Cubic V7Co from first principles

V7Co was modelled from Ta7Ir (Pm-3; itself a constructed crystal) by replacing Ir by Co, then replacing Ta by V.

Method
VASP relaxed the cell in r2SCAN, with PBE PAW potentials (V_sv, Co), a 500 eV cutoff, Gaussian smearing of 0.1 eV. That geometry also served for the hybrid HSE06 (VASP) and RPA@r2SCAN (VASP). A copy was also relaxed with PBEsol (VASP).

Computing times, on virtual CPUs of a shared Intel Xeon server
Method | k-points | One run
r2SCAN (VASP) | 7×7×7 | not given
r2SCAN (GPAW) | 7×7×7 | 3.7 min on 6 CPUs
PBEsol (VASP) | 7×7×7 | not given
mBEEF (VASP) | 7×7×7 | not given
N12-SX (VASP) | 6×6×6 | not given
HSE06 (VASP) | 6×6×6 | not given
RPA@r2SCAN (VASP) | n/a | not given
One run is the wall time to compute the 8-atom cell from scratch, at fixed geometry with those k-points, plus any analysis of its bands, orbitals and charges, which differs between methods. N12-SX (VASP) takes its exact exchange from every second k-point along each axis. HSE06 (VASP) takes its exact exchange from every second k-point along each axis. The RPA's time for a cell covers about twenty starts of its program, on the primitive cell and several k-meshes, which count as one run.

The properties listed below are for a state with no moment on Co. The RPA's numerical error is about 5 meV per atom in a crystal with a clear gap and 15 in one without, or at times three times that, so it doesn't resolve smaller differences. Its formation energies count from magnetic elements whose own energies can be 0.1 to 0.2 eV per atom off. HSE06 tends to make a metal's bands too wide and its moments too large, so a GGA is often nearer to measurement. The density of states is a broadened average over interpolated bands, and can be 20% or more from the value at the Fermi level itself.

Structure
The crystal is cubic (Pm-3). Its primitive cell in fractional coordinates:
a, b, c = 4.69, 4.69, 4.69 Å; α, β, γ = 90°, 90°, 90°
V 0 0 0
V 0.2535 0 0.5
V 0.7465 0 0.5
V 0.5 0.2535 0
V 0.5 0.7465 0
V 0 0.5 0.2535
V 0 0.5 0.7465
Co 0.5 0.5 0.5

Properties
Property | r2SCAN | HSE06 | PBEsol | RPA@r2SCAN
Formation energy (eV/atom) | −0.055 | n/a | −0.084 | −0.062
Volume per atom (Å³) | 12.90 | n/a | 12.61 | n/a
Density of states at E_F (states/eV per atom) | 1.12 | 0.62 | 1.18 | n/a

It has no band gap in r2SCAN, and the states at the Fermi level are mainly V d. It has none in N12-SX or HSE06 either.

Stability
At 0 K, the machine-learned potential MACE-MPA-0 finds no imaginary vibration in a supercell of 64 atoms.